Relaxed point defects in Ta5Mo4Fe (P4/mmm)

Each is one defect in a periodic cell, named by the atoms that it adds and removes. Nearby atoms may have rearranged, and its site needn't be the most stable one. Unless it was free, the lattice is the bulk crystal's, which may come from another functional.

Zr in place of one Ta atom (Fe16Mo64Ta79Zr, net moment 0.1 μB), relaxed in r2SCAN:
160
Lattice="6.3975 6.3975 0 6.3975 -6.3975 0 0 0 -31.739" pbc="T T T"
Mo 4.798 -4.798 -30.135
Mo 1.599 -1.599 -30.135
Mo 4.799 -1.599 -30.133
Mo 7.996 -1.599 -30.133
Mo 1.599 1.599 -30.135
Mo 4.799 1.599 -30.133
Mo 7.996 1.599 -30.133
Mo 4.798 4.798 -30.135
Ta 3.199 -3.199 -28.512
Ta 6.397 -3.197 -28.513
Ta 0 0 -28.513
Ta 3.2 0 -28.513
Ta 6.397 0 -28.512
Ta 9.595 0 -28.513
Ta 3.199 3.199 -28.512
Ta 6.397 3.197 -28.513
Mo 4.783 -4.783 -26.906
Mo 1.615 -1.615 -26.906
Mo 4.802 -1.595 -26.893
Mo 7.993 -1.595 -26.893
Mo 1.615 1.615 -26.906
Mo 4.802 1.595 -26.893
Mo 7.993 1.595 -26.893
Mo 4.783 4.783 -26.906
Ta 3.199 -3.199 -25.315
Ta 6.397 -3.182 -25.314
Zr 0 0 -25.264
Ta 3.215 0 -25.314
Ta 6.397 0 -25.308
Ta 9.58 0 -25.314
Ta 3.199 3.199 -25.315
Ta 6.397 3.182 -25.314
Fe 4.755 -4.755 -23.78
Fe 1.643 -1.643 -23.78
Fe 4.8 -1.597 -23.801
Fe 7.995 -1.597 -23.801
Fe 1.643 1.643 -23.78
Fe 4.8 1.597 -23.801
Fe 7.995 1.597 -23.801
Fe 4.755 4.755 -23.78
Ta 3.199 -3.199 -22.294
Ta 6.397 -3.198 -22.295
Ta 0 0 -22.255
Ta 3.2 0 -22.295
Ta 6.397 0 -22.297
Ta 9.595 0 -22.295
Ta 3.199 3.199 -22.294
Ta 6.397 3.198 -22.295
Mo 4.798 -4.798 -20.709
Mo 1.6 -1.6 -20.709
Mo 4.799 -1.598 -20.716
Mo 7.996 -1.598 -20.716
Mo 1.6 1.6 -20.709
Mo 4.799 1.598 -20.716
Mo 7.996 1.598 -20.716
Mo 4.798 4.798 -20.709
Ta 3.199 -3.199 -19.099
Ta 6.397 -3.197 -19.097
Ta 0 0 -19.091
Ta 3.2 0 -19.097
Ta 6.397 0 -19.1
Ta 9.595 0 -19.097
Ta 3.199 3.199 -19.099
Ta 6.397 3.197 -19.097
Mo 4.798 -4.798 -17.475
Mo 1.6 -1.6 -17.475
Mo 4.798 -1.599 -17.478
Mo 7.997 -1.599 -17.478
Mo 1.6 1.6 -17.475
Mo 4.798 1.599 -17.478
Mo 7.997 1.599 -17.478
Mo 4.798 4.798 -17.475
Ta 3.199 -3.199 -15.865
Ta 6.397 -3.198 -15.864
Ta 0 0 -15.862
Ta 3.199 0 -15.864
Ta 6.397 0 -15.865
Ta 9.596 0 -15.864
Ta 3.199 3.199 -15.865
Ta 6.397 3.198 -15.864
Mo 4.798 -4.798 -14.251
Mo 1.599 -1.599 -14.251
Mo 4.798 -1.599 -14.251
Mo 7.997 -1.599 -14.251
Mo 1.599 1.599 -14.251
Mo 4.798 1.599 -14.251
Mo 7.997 1.599 -14.251
Mo 4.798 4.798 -14.251
Ta 3.199 -3.199 -12.631
Ta 6.397 -3.199 -12.631
Ta 0 0 -12.63
Ta 3.199 0 -12.631
Ta 6.397 0 -12.631
Ta 9.596 0 -12.631
Ta 3.199 3.199 -12.631
Ta 6.397 3.199 -12.631
Mo 4.798 -4.798 -11.015
Mo 1.599 -1.599 -11.015
Mo 4.798 -1.599 -11.015
Mo 7.997 -1.599 -11.015
Mo 1.599 1.599 -11.015
Mo 4.798 1.599 -11.015
Mo 7.997 1.599 -11.015
Mo 4.798 4.798 -11.015
Ta 3.199 -3.199 -9.44
Ta 6.397 -3.199 -9.44
Ta 0 0 -9.44
Ta 3.199 0 -9.44
Ta 6.397 0 -9.44
Ta 9.596 0 -9.44
Ta 3.199 3.199 -9.44
Ta 6.397 3.199 -9.44
Fe 4.798 -4.798 -7.936
Fe 1.599 -1.599 -7.936
Fe 4.798 -1.599 -7.936
Fe 7.997 -1.599 -7.936
Fe 1.599 1.599 -7.936
Fe 4.798 1.599 -7.936
Fe 7.997 1.599 -7.936
Fe 4.798 4.798 -7.936
Ta 3.199 -3.199 -6.433
Ta 6.397 -3.199 -6.433
Ta 0 0 -6.433
Ta 3.199 0 -6.433
Ta 6.397 0 -6.432
Ta 9.596 0 -6.433
Ta 3.199 3.199 -6.433
Ta 6.397 3.199 -6.433
Mo 4.798 -4.798 -4.857
Mo 1.599 -1.599 -4.857
Mo 4.798 -1.599 -4.858
Mo 7.997 -1.599 -4.858
Mo 1.599 1.599 -4.857
Mo 4.798 1.599 -4.858
Mo 7.997 1.599 -4.858
Mo 4.798 4.798 -4.857
Ta 3.199 -3.199 -3.243
Ta 6.397 -3.199 -3.242
Ta 0 0 -3.242
Ta 3.199 0 -3.242
Ta 6.397 0 -3.242
Ta 9.596 0 -3.242
Ta 3.199 3.199 -3.243
Ta 6.397 3.199 -3.242
Mo 4.798 -4.798 -1.621
Mo 1.599 -1.599 -1.621
Mo 4.798 -1.6 -1.622
Mo 7.997 -1.6 -1.622
Mo 1.599 1.599 -1.621
Mo 4.798 1.6 -1.622
Mo 7.997 1.6 -1.622
Mo 4.798 4.798 -1.621
Ta 3.199 -3.199 -0.009
Ta 6.397 -3.198 -0.009
Ta 0 0 -0.006
Ta 3.199 0 -0.009
Ta 6.397 0 -0.008
Ta 9.596 0 -0.009
Ta 3.199 3.199 -0.009
Ta 6.397 3.198 -0.009

Zr in place of one Mo atom (Fe16Mo63Ta80Zr, net moment 0.1 μB), relaxed in r2SCAN:
160
Lattice="6.3975 6.3975 0 6.3975 -6.3975 0 0 0 -31.739" pbc="T T T"
Mo 4.813 -4.798 -30.124
Mo 1.599 -1.585 -30.124
Mo 4.798 -1.599 -30.124
Mo 7.997 -1.614 -30.124
Zr 1.599 1.599 -30.129
Mo 4.784 1.599 -30.124
Mo 7.997 1.599 -30.124
Mo 4.798 4.798 -30.124
Ta 6.359 -3.16 -28.454
Ta 3.237 -0.039 -28.454
Ta 6.406 0.008 -28.499
Ta 9.588 0.008 -28.499
Ta 3.237 3.237 -28.454
Ta 6.406 3.19 -28.499
Ta 9.588 3.19 -28.499
Ta 6.359 6.359 -28.454
Mo 4.798 -1.599 -26.868
Mo 7.997 -1.595 -26.867
Mo 1.599 1.599 -26.892
Mo 4.803 1.599 -26.867
Mo 7.997 1.599 -26.877
Mo 11.191 1.599 -26.867
Mo 4.798 4.798 -26.868
Mo 7.997 4.793 -26.867
Ta 6.399 -3.2 -25.288
Ta 0.001 0.001 -25.288
Ta 3.198 0.001 -25.288
Ta 6.4 0.003 -25.297
Ta 9.594 0.003 -25.297
Ta 3.198 3.198 -25.288
Ta 6.4 3.196 -25.297
Ta 9.594 3.196 -25.297
Fe 4.798 -1.599 -23.792
Fe 7.997 -1.598 -23.788
Fe 1.599 1.599 -23.798
Fe 4.8 1.599 -23.788
Fe 7.997 1.599 -23.791
Fe 11.194 1.599 -23.788
Fe 4.798 4.798 -23.792
Fe 7.997 4.796 -23.788
Ta 3.199 -3.199 -22.29
Ta 6.397 -3.198 -22.287
Ta 3.199 -0.001 -22.287
Ta 6.397 0 -22.29
Ta 9.596 0 -22.29
Ta 3.199 3.199 -22.287
Ta 6.397 3.199 -22.29
Ta 6.397 6.397 -22.287
Mo 4.798 -4.798 -20.713
Mo 1.599 -1.6 -20.713
Mo 4.798 -1.599 -20.714
Mo 7.997 -1.599 -20.713
Mo 1.599 1.599 -20.713
Mo 4.798 1.599 -20.713
Mo 7.997 1.599 -20.716
Mo 4.798 4.798 -20.714
Ta 3.199 -3.199 -19.099
Ta 6.398 -3.199 -19.099
Ta 0 0 -19.099
Ta 3.199 0 -19.099
Ta 6.398 0 -19.099
Ta 9.596 0 -19.099
Ta 3.199 3.199 -19.099
Ta 6.398 3.199 -19.099
Mo 4.798 -4.798 -17.479
Mo 1.599 -1.6 -17.479
Mo 4.798 -1.599 -17.479
Mo 7.997 -1.599 -17.479
Mo 1.599 1.599 -17.479
Mo 4.798 1.599 -17.479
Mo 7.997 1.599 -17.479
Mo 4.798 4.798 -17.479
Ta 3.199 -3.199 -15.867
Ta 6.397 -3.199 -15.867
Ta 0 0 -15.867
Ta 3.199 0 -15.867
Ta 6.398 0 -15.867
Ta 9.596 0 -15.867
Ta 3.199 3.199 -15.867
Ta 6.398 3.199 -15.867
Mo 4.798 -4.798 -14.256
Mo 1.599 -1.599 -14.256
Mo 4.798 -1.599 -14.255
Mo 7.997 -1.6 -14.256
Mo 1.599 1.599 -14.256
Mo 4.798 1.599 -14.256
Mo 7.997 1.599 -14.255
Mo 4.798 4.798 -14.255
Ta 3.199 -3.199 -12.636
Ta 6.397 -3.199 -12.636
Ta 0 0 -12.636
Ta 3.199 0 -12.636
Ta 6.398 0 -12.636
Ta 9.596 0 -12.636
Ta 3.199 3.199 -12.636
Ta 6.398 3.199 -12.636
Mo 4.798 -4.798 -11.021
Mo 1.599 -1.6 -11.021
Mo 4.798 -1.599 -11.021
Mo 7.997 -1.599 -11.021
Mo 1.599 1.599 -11.021
Mo 4.798 1.599 -11.021
Mo 7.997 1.599 -11.021
Mo 4.798 4.798 -11.021
Ta 3.199 -3.199 -9.447
Ta 6.398 -3.199 -9.447
Ta 0 0 -9.447
Ta 3.198 0 -9.447
Ta 6.397 0 -9.447
Ta 9.596 0 -9.447
Ta 3.198 3.198 -9.447
Ta 6.397 3.199 -9.447
Fe 4.799 -4.798 -7.945
Fe 1.599 -1.598 -7.945
Fe 4.798 -1.599 -7.945
Fe 7.997 -1.6 -7.945
Fe 1.599 1.599 -7.943
Fe 4.797 1.599 -7.945
Fe 7.997 1.599 -7.944
Fe 4.798 4.798 -7.945
Ta 3.199 -3.198 -6.442
Ta 6.397 -3.198 -6.441
Ta 0 0 -6.441
Ta 3.199 0 -6.441
Ta 6.397 0 -6.442
Ta 9.597 0 -6.442
Ta 3.199 3.199 -6.441
Ta 6.397 3.199 -6.442
Mo 4.798 -1.599 -4.868
Mo 7.997 -1.598 -4.869
Mo 1.599 1.599 -4.857
Mo 4.8 1.599 -4.869
Mo 7.997 1.599 -4.867
Mo 11.194 1.599 -4.869
Mo 4.798 4.798 -4.868
Mo 7.997 4.797 -4.869
Ta 6.398 -3.199 -3.256
Ta 0.001 0.001 -3.256
Ta 3.198 0.001 -3.256
Ta 3.198 3.198 -3.256
Ta 6.4 0.002 -3.249
Ta 9.594 0.002 -3.249
Ta 6.4 3.196 -3.249
Ta 9.594 3.196 -3.249
Mo 4.798 -1.599 -1.63
Mo 7.997 -1.595 -1.632
Mo 1.599 1.599 -1.608
Mo 4.802 1.599 -1.632
Mo 7.997 1.599 -1.626
Mo 11.192 1.599 -1.632
Mo 4.798 4.798 -1.63
Mo 7.997 4.794 -1.632
Ta 6.358 -3.159 -0.045
Ta 3.238 -0.04 -0.045
Ta 6.406 0.009 -0.003
Ta 9.588 0.009 -0.003
Ta 3.238 3.238 -0.045
Ta 6.406 3.19 -0.003
Ta 9.588 3.19 -0.003
Ta 6.358 6.358 -0.045

Zr in place of one Fe atom (Fe15Mo64Ta80Zr, net moment 2.1 μB), relaxed in r2SCAN:
160
Lattice="6.3975 6.3975 0 6.3975 -6.3975 0 0 0 -31.739" pbc="T T T"
Mo 4.798 -1.599 -30.138
Mo 7.997 -1.597 -30.146
Mo 1.599 1.599 -30.134
Mo 4.801 1.599 -30.146
Mo 7.997 1.599 -30.142
Mo 11.193 1.599 -30.146
Mo 4.798 4.798 -30.138
Mo 7.997 4.795 -30.146
Ta 6.396 -3.197 -28.535
Ta 3.2 -0.001 -28.535
Ta 6.402 0.004 -28.519
Ta 9.592 0.004 -28.519
Ta 3.2 3.2 -28.535
Ta 6.402 3.195 -28.519
Ta 9.592 3.195 -28.519
Ta 6.396 6.396 -28.535
Mo 4.798 -1.599 -26.905
Mo 7.997 -1.587 -26.915
Mo 1.599 1.599 -26.895
Mo 4.81 1.599 -26.915
Mo 7.997 1.599 -26.903
Mo 11.183 1.599 -26.915
Mo 4.798 4.798 -26.905
Mo 7.997 4.786 -26.915
Ta 6.336 -3.137 -25.361
Ta 3.26 -0.061 -25.361
Ta 3.26 3.26 -25.361
Ta 6.336 6.336 -25.361
Ta 6.414 0.016 -25.31
Ta 9.58 0.016 -25.31
Ta 6.414 3.182 -25.31
Ta 9.58 3.182 -25.31
Fe 4.798 -1.599 -23.804
Fe 7.997 -1.592 -23.804
Zr 1.599 1.599 -23.804
Fe 4.806 1.599 -23.804
Fe 7.997 1.599 -23.804
Fe 11.188 1.599 -23.804
Fe 4.798 4.798 -23.804
Fe 7.997 4.791 -23.804
Ta 6.414 0.016 -22.299
Ta 9.58 0.016 -22.299
Ta 6.414 3.182 -22.299
Ta 9.58 3.182 -22.299
Ta 6.336 -3.137 -22.248
Ta 3.26 -0.061 -22.248
Ta 3.26 3.26 -22.248
Ta 6.336 6.336 -22.248
Mo 4.798 -1.599 -20.703
Mo 7.997 -1.587 -20.694
Mo 1.599 1.599 -20.713
Mo 4.81 1.599 -20.694
Mo 7.997 1.599 -20.705
Mo 11.183 1.599 -20.694
Mo 4.798 4.798 -20.703
Mo 7.997 4.786 -20.694
Ta 6.396 -3.197 -19.074
Ta 3.2 -0.001 -19.074
Ta 6.402 0.004 -19.09
Ta 9.592 0.004 -19.09
Ta 3.2 3.2 -19.074
Ta 6.402 3.195 -19.09
Ta 9.592 3.195 -19.09
Ta 6.396 6.396 -19.074
Mo 4.798 -1.599 -17.471
Mo 7.997 -1.597 -17.463
Mo 1.599 1.599 -17.475
Mo 4.801 1.599 -17.463
Mo 7.997 1.599 -17.466
Mo 11.193 1.599 -17.463
Mo 4.798 4.798 -17.471
Mo 7.997 4.795 -17.463
Ta 3.199 -3.199 -15.854
Ta 6.397 -3.199 -15.854
Ta 0 0 -15.854
Ta 3.199 0 -15.854
Ta 6.398 0 -15.854
Ta 9.596 0 -15.854
Ta 3.199 3.199 -15.854
Ta 6.398 3.199 -15.854
Mo 4.798 -4.798 -14.243
Mo 1.599 -1.6 -14.243
Mo 4.798 -1.599 -14.244
Mo 7.997 -1.599 -14.243
Mo 1.599 1.599 -14.242
Mo 4.798 1.599 -14.243
Mo 7.997 1.599 -14.244
Mo 4.798 4.798 -14.244
Ta 3.199 -3.199 -12.624
Ta 6.398 -3.199 -12.625
Ta 0 0 -12.625
Ta 3.198 0 -12.625
Ta 6.397 0 -12.624
Ta 9.596 0 -12.624
Ta 3.198 3.198 -12.625
Ta 6.397 3.199 -12.624
Mo 4.798 -4.798 -11.01
Mo 1.599 -1.6 -11.01
Mo 4.798 -1.599 -11.009
Mo 7.997 -1.599 -11.01
Mo 1.599 1.599 -11.008
Mo 4.798 1.599 -11.01
Mo 7.997 1.599 -11.01
Mo 4.798 4.798 -11.009
Ta 3.199 -3.199 -9.437
Ta 6.397 -3.199 -9.437
Ta 0 0 -9.437
Ta 3.199 0 -9.437
Ta 6.397 0 -9.437
Ta 9.596 0 -9.437
Ta 3.199 3.199 -9.437
Ta 6.397 3.199 -9.437
Fe 4.799 -4.798 -7.935
Fe 1.599 -1.599 -7.935
Fe 4.798 -1.599 -7.935
Fe 7.997 -1.6 -7.935
Fe 1.599 1.599 -7.935
Fe 4.798 1.599 -7.935
Fe 7.997 1.599 -7.935
Fe 4.798 4.798 -7.935
Ta 3.199 -3.199 -6.433
Ta 6.397 -3.199 -6.432
Ta 0 0 -6.432
Ta 3.199 0 -6.432
Ta 6.397 0 -6.433
Ta 9.596 0 -6.433
Ta 3.199 3.199 -6.432
Ta 6.397 3.199 -6.433
Mo 4.798 -4.798 -4.86
Mo 1.599 -1.6 -4.86
Mo 4.798 -1.599 -4.86
Mo 7.997 -1.599 -4.86
Mo 1.599 1.599 -4.861
Mo 4.798 1.599 -4.86
Mo 7.997 1.599 -4.859
Mo 4.798 4.798 -4.86
Ta 3.199 -3.199 -3.246
Ta 6.398 -3.199 -3.245
Ta 0 0 -3.245
Ta 3.198 0 -3.245
Ta 6.397 0 -3.246
Ta 9.596 0 -3.246
Ta 3.198 3.198 -3.245
Ta 6.397 3.199 -3.246
Mo 4.798 -4.798 -1.627
Mo 1.599 -1.6 -1.627
Mo 4.798 -1.599 -1.626
Mo 7.997 -1.599 -1.627
Mo 1.599 1.599 -1.627
Mo 4.798 1.599 -1.627
Mo 7.997 1.599 -1.626
Mo 4.798 4.798 -1.626
Ta 3.199 -3.199 -0.015
Ta 6.397 -3.199 -0.015
Ta 0 0 -0.015
Ta 3.199 0 -0.015
Ta 6.398 0 -0.015
Ta 9.596 0 -0.015
Ta 3.199 3.199 -0.015
Ta 6.398 3.199 -0.015
